Relaxed structures: amorphous Hf40La36Zr24 oxide

A learned potential made each cell by melting and quenching, and DFT then relaxed it at 0 K.

A cell of the glass, with its volume free (Hf14La12O62Zr8), relaxed in r2SCAN+rVV10:
96
Lattice="10.9662 0 0 0 10.9662 0 0 0 10.9662" pbc="T T T"
O 9.538 8.442 0.215
O 4.541 3.224 0.296
Hf 7.459 7.638 0.458
O 3.96 0.521 0.809
La 2.207 3.921 0.899
Hf 7.876 10.884 0.919
O 10.884 2.434 1.002
La 8.886 3.602 1.228
Zr 3.099 9.732 1.155
O 0.488 5.595 1.276
O 8.761 6.091 1.26
O 1.565 8.304 1.255
Hf 10.918 9.515 1.275
Hf 5.357 1.94 1.599
O 7.568 1.644 1.924
O 7.351 9.197 1.928
O 1.397 10.917 2.009
O 9.666 10.923 2.112
O 6.601 6.851 2.31
O 4.207 8.966 2.564
O 3.721 5.086 2.768
O 10.264 8.184 2.827
Zr 0.235 1.443 2.941
O 6.277 3.497 2.854
O 5.805 0.398 3.143
O 3.867 2.162 3.059
La 1.324 6.785 3.146
O 1.376 3.124 3.194
Hf 8.672 6.868 3.178
Hf 5.657 5.371 3.432
Zr 5.978 8.914 3.545
O 9.327 2.692 3.623
Hf 7.357 1.743 4.051
O 10.176 5.845 4.133
Hf 2.984 3.772 4.24
O 7.652 5.471 4.304
O 7.873 8.255 4.402
Hf 4.182 0.75 4.517
O 5.354 7.16 4.62
O 0.14 0.613 4.714
La 9.962 9.465 4.883
Hf 9.27 4.252 5.065
O 2.112 5.393 5.073
O 2.807 10.448 5.076
O 8.08 0.24 5.166
O 4.885 4.541 5.199
O 1.074 8.051 5.169
O 5.461 9.895 5.265
O 5.754 1.528 5.522
O 3.266 2.368 5.645
O 7.637 3.105 5.596
O 10.881 3.65 6.09
La 3.483 7.1 6.077
La 7.261 6.965 6.392
La 9.785 1.47 6.591
Hf 5.612 3.33 6.682
La 0.216 6.473 6.678
O 9.403 8.023 6.725
O 9.022 5.38 6.843
Zr 1.825 10.282 6.79
Hf 6.435 10.805 6.849
O 10.8 10.301 7.112
La 1.854 3.266 7.625
O 2.357 8.571 7.625
O 6.876 8.866 7.62
O 6.519 4.862 7.737
O 2.191 5.841 7.809
O 2.405 0.831 7.86
O 8.155 0.198 7.96
O 6.057 1.701 7.984
O 8.634 2.902 8.1
O 4.181 3.481 8.121
O 4.538 7.143 8.247
O 4.917 10.387 8.155
O 0.017 1.991 8.466
Zr 8.455 4.758 8.746
La 9.347 9.206 8.756
Zr 5.457 8.719 9.186
Zr 7.598 1.73 9.308
O 0.432 7.321 9.322
Hf 2.475 7.274 9.285
La 4.078 1.253 9.465
O 8.425 6.726 9.615
La 5.083 5.014 9.769
O 10.072 4.622 10.014
O 2.031 2.432 10.103
Zr 0.305 1.339 10.243
O 7.394 3.692 10.277
O 3.588 8.915 10.265
O 7.188 9.408 10.322
O 0.446 10.316 10.396
O 9.068 0.849 10.484
O 2.959 5.746 10.479
O 5.809 7.123 10.562
O 6.349 0.982 10.848
Hf 10.361 6.432 10.805

A cell of the glass, with its volume free (Hf14La12O64Zr9), relaxed in r2SCAN+rVV10:
99
Lattice="11.0768 0 0 0 11.0768 0 0 0 11.0768" pbc="T T T"
O 6.924 4.207 0.125
Hf 3.455 5.803 0.084
O 1.321 8.745 0.083
La 2.569 2.509 0.169
Zr 9.813 6.501 0.185
O 5.171 10.179 0.236
O 6.746 1.252 0.322
La 11.015 10.805 0.339
O 5.215 6.804 0.376
O 9.46 8.936 0.399
O 2.344 0.126 0.516
O 9.661 1.578 1.132
O 3.977 4.17 1.052
O 3.335 9.129 1.65
O 4.347 1.438 1.695
O 0.775 3.81 1.704
O 2.505 6.461 1.737
O 8.421 6.767 1.84
O 11.022 6.926 1.817
Hf 6.168 0.09 1.892
La 5.963 3.364 2.145
O 7.232 9.468 2.149
Zr 1.535 8.314 2.213
La 5.403 7.976 2.376
Zr 9.119 8.697 2.406
O 11.003 9.601 2.434
Zr 10.39 2.715 2.54
Hf 3.005 0.138 2.561
O 0.975 1.139 2.632
O 8.494 3.712 2.798
Hf 1.054 5.421 2.87
O 6.639 1.367 3.339
O 6.299 5.643 3.264
O 4.865 10.494 3.342
Hf 8.332 5.613 3.481
O 2.063 9.794 3.843
O 10.415 5.044 3.88
O 9.039 10.135 3.993
O 3.962 7.622 4.109
O 2.268 4.585 4.164
O 1.279 7.267 4.155
O 3.194 1.166 4.295
O 8.955 7.581 4.275
La 0.056 10.947 4.524
O 10.382 2.183 4.567
O 4.954 3.112 4.613
La 4.414 5.393 4.671
Zr 5.204 1.042 4.822
Hf 2.694 8.569 5.348
La 2.188 2.796 5.533
Hf 8.227 9.19 5.544
O 8.231 5.191 5.569
Zr 9.241 3.32 5.81
O 6.523 8.032 5.771
La 10.793 6.646 5.86
O 6.657 10.635 5.985
O 7.381 2.356 6.159
O 3.847 10.123 6.221
O 10.753 4.398 6.621
O 1.073 8.685 6.627
O 4.311 1.564 6.715
O 5.38 5.587 6.727
O 9.358 10.54 6.662
O 1.365 0.82 6.836
O 3.842 7.708 6.882
O 3.13 4.31 7.036
Hf 7.23 6.383 6.995
O 8.87 7.759 6.997
Hf 5.46 9.1 7.225
Zr 7.884 0.805 7.387
O 9.653 2.081 7.417
La 5.436 3.401 7.623
O 1.457 6.386 7.738
Hf 3.153 0.242 7.761
Hf 3.469 6.078 7.977
Zr 10.905 0.52 8.262
O 7.408 4.937 8.399
O 6.306 7.611 8.404
O 6.787 10.351 8.476
O 6.771 1.876 8.804
Hf 1.107 8.22 8.798
O 4.402 10 8.839
La 0.303 4.489 8.879
O 10.721 9.656 8.954
O 1.961 10.249 9.057
O 9.055 0.463 9.307
La 8.568 8.948 9.252
O 3.973 1.452 9.374
O 4.668 5.205 9.374
O 10.773 6.968 9.529
O 0.532 1.807 9.633
O 2.992 7.524 9.645
Hf 5.677 0.429 9.815
O 2.196 4.658 10.059
Zr 6.526 5.809 10.144
O 8.114 6.959 10.299
La 8.507 2.615 10.405
O 9.91 4.587 10.714
Hf 3.204 9.543 10.664

A cell of the glass, with its volume free (Hf14La14O65Zr8), relaxed in r2SCAN+rVV10:
101
Lattice="11.5367 0 0 0 11.5367 0 0 0 11.5367" pbc="T T T"
Zr 7.943 0.032 0.145
O 6.265 6.953 0.088
O 9.13 9.883 0.311
O 0.973 6.163 0.428
O 1.543 9.177 0.536
O 0.232 11.359 0.574
O 3.594 0.179 0.707
Hf 10.987 9.277 0.787
O 6.305 1.144 0.889
O 5.501 4.089 1.105
Hf 10.76 5.474 1.083
O 10.672 3.192 1.197
Zr 4.958 5.984 1.285
O 2.304 3.725 1.477
O 10.131 7.37 1.538
Hf 5.261 10.748 1.541
Hf 10.711 1.235 1.595
La 7.655 8.135 1.592
O 3.209 6.542 2.148
O 4.801 8.942 2.09
O 8.962 0.618 2.193
O 7.215 10.311 2.217
O 6.475 6.225 2.618
O 10.943 9.595 2.822
O 11.477 5.257 2.95
La 5.614 2.782 3.046
Hf 2.09 5.14 3.125
O 5.403 0.342 3.273
O 0.019 1.044 3.461
O 3.998 4.463 3.565
Hf 7.649 11.522 3.726
La 3.423 8.332 3.857
La 10.792 7.469 3.999
O 7.461 1.936 4.144
O 8.317 7.701 4.099
O 1.643 6.802 4.301
Hf 11.126 10.843 4.473
Zr 6.987 6.132 4.563
O 3.188 10.508 4.822
O 5.204 7.22 4.922
O 9.181 10.807 4.9
O 4.223 1.987 5.03
O 1.945 4.183 4.99
O 8.536 4.82 5.008
O 6.012 4.163 5.083
O 0.545 9.271 5.24
O 6.528 10.625 5.226
Zr 4.713 0.047 5.293
La 0.203 2.608 5.36
Zr 3.937 3.913 5.574
Hf 7.66 3.038 5.826
O 0.027 0.31 6.223
O 9.589 2.55 6.213
La 7.966 9.005 6.213
O 7.143 6.778 6.549
O 10.382 7.349 6.572
La 1.498 6.528 6.651
O 3.267 8.231 6.65
O 3.771 5.553 6.85
O 7.175 1.425 7.042
Hf 5.087 7.339 6.964
La 1.882 10.139 6.994
O 0.006 4.626 7.096
La 9.286 5.368 7.148
O 3.916 0.024 7.264
O 1.678 2.435 7.308
O 5.99 9.039 7.542
O 4.378 3.139 7.607
O 7.337 3.986 7.645
La 9.505 0.716 7.768
O 9.468 9.875 7.958
O 0.924 8.271 8.206
Hf 3.193 1.56 8.352
Hf 0.732 3.638 8.624
Zr 10.406 8.248 8.595
Zr 6.606 2.353 8.805
Hf 4.015 4.848 8.848
O 5.217 6.433 8.805
O 10.581 2.549 8.917
O 1.953 5.419 8.923
O 9.067 6.806 8.989
La 5.464 10.419 9.269
O 1.895 0.397 9.399
O 4.879 1.236 9.515
O 7.515 0.492 9.622
O 2.644 3.125 9.849
O 5.477 3.846 9.854
O 7.976 3.177 10.031
O 3.251 9.671 9.99
La 7.234 5.564 10.063
La 2.027 7.714 10.329
O 0.082 4.212 10.534
O 11.152 8.388 10.476
Hf 9.805 3.148 10.765
O 3.639 5.602 10.959
Zr 2.108 10.932 11.179
O 9.612 1.233 11.295
Hf 1.966 4.557 11.306
O 6.294 10.18 11.388
La 4.5 2.383 11.51
O 9.149 5.025 11.502

A cell of the glass, with its volume free (Hf14La12O64Zr9), relaxed in r2SCAN+rVV10:
99
Lattice="11.2823 0 0 0 11.2823 0 0 0 11.2823" pbc="T T T"
O 6.814 0.726 0.014
O 5.473 5.178 0.127
Hf 8.86 0.298 0.3
O 10.416 1.771 0.251
O 8.216 3.579 0.31
La 1.618 1.619 0.412
O 11.22 8.119 0.642
Zr 5.931 10.151 0.932
O 3.949 2.794 1.015
O 10.474 5.761 1.142
O 7.867 9.802 1.09
O 1.22 10.63 1.119
O 2.669 6.157 1.396
O 4.764 8.626 1.539
La 8.891 7.692 1.814
Zr 0.868 6.647 1.941
La 10.149 3.551 2.03
La 6.415 2.389 2.158
O 1.182 2.65 2.33
O 5.295 0.258 2.365
O 8.806 0.842 2.361
La 3.032 4.074 2.799
Zr 0.869 10.028 2.997
O 10.116 9.448 3.084
O 5.469 4.406 3.188
O 1.431 8.119 3.205
O 0.621 5.144 3.26
O 7.024 7.438 3.265
O 7.976 3.608 3.385
O 9.158 5.807 3.623
La 3.828 7.946 3.576
O 2.685 10.502 3.821
Zr 6.969 5.452 3.949
O 0.047 0.269 4.047
Hf 9.383 11.07 4.021
Hf 4.396 0.113 4.174
O 3.613 2.069 4.296
O 3.086 5.868 4.256
O 10.306 3.1 4.407
O 5.221 9.513 4.435
O 6.632 1.785 4.655
Hf 10.622 5.139 4.837
O 7.671 10.271 4.814
Zr 6.848 8.425 5.102
La 1.232 1.954 5.188
O 5.638 6.683 5.242
Hf 8.414 2.945 5.272
O 0.164 6.917 5.517
O 9.012 1.05 5.76
O 7.035 4.522 5.8
O 1.059 4.301 5.918
Hf 2.102 6.05 5.923
O 8.435 7.229 5.948
O 4.979 0.353 6.136
La 4.911 3.044 6.105
O 9.968 9.837 6.11
Hf 6.995 0.374 6.202
O 9.459 4.428 6.395
O 3.122 7.754 6.366
Zr 10.317 8.064 6.754
O 1.181 0.414 6.929
O 3.703 5.129 6.926
O 6.013 8.588 7.003
O 2.916 2.389 7.091
Hf 4.953 6.727 7.183
O 7.008 2.136 7.288
Hf 8.181 5.666 7.355
La 10.467 0.049 7.981
O 1.274 6.467 7.953
O 3.217 10.061 7.955
O 7.015 10.858 8.078
O 9.406 7.03 8.245
Hf 2.198 8.286 8.219
Zr 2.7 0.749 8.297
O 6.411 5.851 8.331
O 10.995 2.37 8.353
La 1.639 4.069 8.424
O 0.216 8.999 8.352
Hf 5.183 9.817 8.444
O 4.208 7.8 8.733
O 4.779 0.568 8.986
O 8.778 4.57 9.061
Hf 6.658 1.34 9.223
O 8.692 1.237 9.616
O 1.326 0.051 9.727
O 5.999 3.203 9.658
O 2.808 2.398 9.761
Zr 9.879 2.969 9.841
O 3.184 5.151 9.909
La 10.554 6.42 10.149
O 2.067 8.32 10.239
O 0.107 4.224 10.328
O 5.477 9.476 10.366
Zr 7.266 4.974 10.509
O 10.009 10.319 10.518
Hf 4.266 3.672 10.554
Hf 0.611 9.67 10.723
La 4.128 7.173 11.024
O 8.219 6.611 11.067

A cell of the glass, with its volume free (Hf14La14O65Zr8), relaxed in r2SCAN+rVV10:
101
Lattice="11.1761 0 0 0 11.1761 0 0 0 11.1761" pbc="T T T"
O 5.88 1.134 0.2
La 4.78 3.432 0.211
O 4.96 9.81 0.195
O 6.29 5.471 0.267
O 7.645 9.244 0.266
O 2.785 7.961 0.483
Hf 9.345 10.681 0.496
O 0.254 6.527 0.602
O 3.452 5.339 0.812
Zr 1.401 1.48 0.867
La 5.041 7.401 0.87
O 10.541 0.965 1.085
O 3.487 1.106 1.343
O 9.849 3.863 1.275
Hf 7.901 4.704 1.258
O 10.173 9.103 1.435
Hf 6.28 10.667 1.495
O 1.484 3.387 1.926
La 1.306 9.075 1.911
O 8.113 0.089 2.017
O 7.458 3.156 2.376
O 4.852 4.143 2.499
O 6.158 8.772 2.543
O 1.346 0.225 2.662
La 10.929 5.332 2.664
O 8.561 6.105 2.654
Zr 2.929 4.477 2.799
O 1.849 6.327 2.898
La 9.406 1.947 3.099
O 5.32 0.079 3.19
Zr 3.248 0.445 3.301
La 8.823 8.944 3.497
O 3.266 9.517 3.674
O 3.314 2.449 3.782
La 5.846 2.647 3.973
O 0.2 8.789 4.032
Zr 5.232 9.089 4.332
O 4.525 7.158 4.447
O 9.348 10.957 4.407
O 9.701 4.266 4.457
O 2.757 4.728 4.831
O 6.392 4.978 4.771
O 7.855 2.018 4.862
Hf 8.261 5.555 4.927
La 1.949 7.524 4.969
O 7.025 9.74 4.958
O 0.533 2.215 5.098
O 2.673 0.535 5.347
O 8.824 7.439 5.323
La 0.304 10.892 5.44
Hf 2.4 2.675 5.629
Zr 4.611 5.497 5.645
Zr 7.76 0.272 5.891
O 5.375 0.598 6.124
O 4.6 3.436 6.085
O 0.175 6.477 6.349
O 9.685 0.928 6.616
O 4.741 9.04 6.566
La 10.046 3.237 6.677
O 2.085 9.479 6.717
O 8.513 5.22 6.893
O 2.956 6.389 6.856
Hf 3.67 10.768 6.919
O 1.49 3.771 7.126
Zr 9.759 7.619 7.194
O 5.447 6.307 7.277
O 10.509 9.487 7.292
O 3.14 1.686 7.547
O 7.21 1.965 7.536
Hf 5.215 2.185 7.516
O 8.019 10.434 7.652
Hf 1.208 5.741 7.97
Hf 4.093 7.687 8.018
O 0.578 0.867 8.359
Hf 9.732 0.151 8.471
O 8.271 7.652 8.649
O 10.834 4.369 8.713
O 11.045 7.166 8.845
Hf 1.643 2.626 8.898
La 6.99 5.583 8.92
O 3.624 9.936 8.865
O 5.368 0.621 8.969
O 9.295 2.16 9.035
La 1.24 9.447 9.009
O 5.662 3.396 9.136
O 2.393 7.239 9.111
La 6.692 9.524 9.267
O 2.155 4.665 9.531
Hf 7.19 1.822 9.622
O 5.352 7.498 9.585
O 10.328 9.947 9.983
O 8.223 0.172 10.065
O 3.048 2.057 10.249
Hf 9.903 3.596 10.34
Hf 3.935 0.16 10.539
O 0.489 2.613 10.578
O 8.881 5.44 10.586
La 9.59 7.58 10.727
O 7.811 3.231 10.84
Zr 2.033 6.231 10.954
O 1.924 10.837 10.99

A cell of the glass, with its volume free (Hf14La12O64Zr9), relaxed in r2SCAN+rVV10:
99
Lattice="11.1926 0 0 0 11.1926 0 0 0 11.1926" pbc="T T T"
O 2.046 5.524 0.02
O 4.683 8.855 0.001
O 9.807 7.452 0.095
La 8.804 4.708 0.185
Zr 0.666 7.031 0.327
Hf 10.993 1.761 0.357
La 6.17 10.6 0.597
O 1.707 8.621 0.728
O 7.01 6.464 0.919
O 6.872 3.65 1.207
O 9.452 2.576 1.324
Zr 2.529 4.019 1.319
O 1.509 2.26 1.518
O 8.917 9.919 1.506
Hf 5.555 5.23 1.574
O 0.108 0.249 1.703
O 4.379 3.346 1.735
O 3.738 6.041 1.992
La 3.625 8.615 2.105
La 8.508 7.641 2.329
O 6.484 0.91 2.391
O 11.037 6.794 2.42
O 3.503 11.041 2.416
Zr 7.86 2.273 2.554
O 6.025 8.867 2.723
Hf 1.812 0.639 2.834
O 8.863 5.044 2.817
Hf 10.001 10.686 2.999
O 1.727 4.675 3.075
O 5.613 5.32 3.549
O 0.881 10.209 3.737
O 9.171 1.092 3.768
Zr 10.767 4.926 3.804
O 2.371 7.571 3.831
La 4.886 1.429 4.048
O 9.734 8.953 3.951
Zr 3.471 5.622 4.109
Hf 0.461 8.036 4.055
O 7.055 3.045 4.196
Hf 7.411 5.093 4.472
O 7.56 7.166 4.454
O 2.428 1.426 4.569
O 0.2 3.25 4.722
Zr 6.026 8.528 4.665
O 4.142 3.629 4.994
O 11.057 6.379 5.021
O 4.564 7.091 5.109
O 4.548 10.065 5.25
O 9.135 4.616 5.417
O 7.176 9.911 5.534
Zr 2.124 3.187 5.811
O 2.284 5.257 5.777
La 9.658 2.262 5.975
O 0.407 8.668 5.996
La 2.244 10.111 6.141
O 5.608 1.336 6.267
O 6.582 5.212 6.332
La 9.187 9.171 6.489
O 10.271 0.092 6.64
Zr 5.424 3.386 6.905
Hf 5.76 10.604 6.935
Hf 4.359 6.964 7.112
O 0.774 2.274 7.189
O 2.713 8.043 7.243
O 3.446 2.634 7.262
O 7.601 3.094 7.305
O 9.19 7.025 7.343
O 5.826 8.266 7.346
La 0.541 6.631 7.35
Hf 8.385 5.241 7.465
O 10.233 4.575 7.836
O 4.477 5.028 7.819
O 4.165 10.528 8.111
O 7.333 11.15 8.118
O 1.542 10.673 8.339
O 1.682 4.729 8.511
Hf 10.886 0.231 8.556
O 9.635 1.995 8.669
O 10.072 9.548 8.725
Hf 7.594 1.735 8.836
Hf 0.24 3.404 8.836
O 5.625 2.633 8.94
La 3.176 1.279 9.053
O 4 7.001 9.267
O 7.766 5.353 9.38
Hf 3.369 5.06 9.573
O 0.916 7.465 9.596
La 2.786 8.957 9.62
O 0.885 1.625 9.805
La 6.269 7.232 9.945
O 7.509 9.176 10.38
O 3.273 3.243 10.501
O 10.111 0.142 10.567
Zr 9.416 9.382 10.605
O 7.194 1.635 10.789
O 10.923 3.81 10.788
O 5.112 4.966 10.756
O 4.573 0.907 10.984
Hf 5.391 2.712 11.031
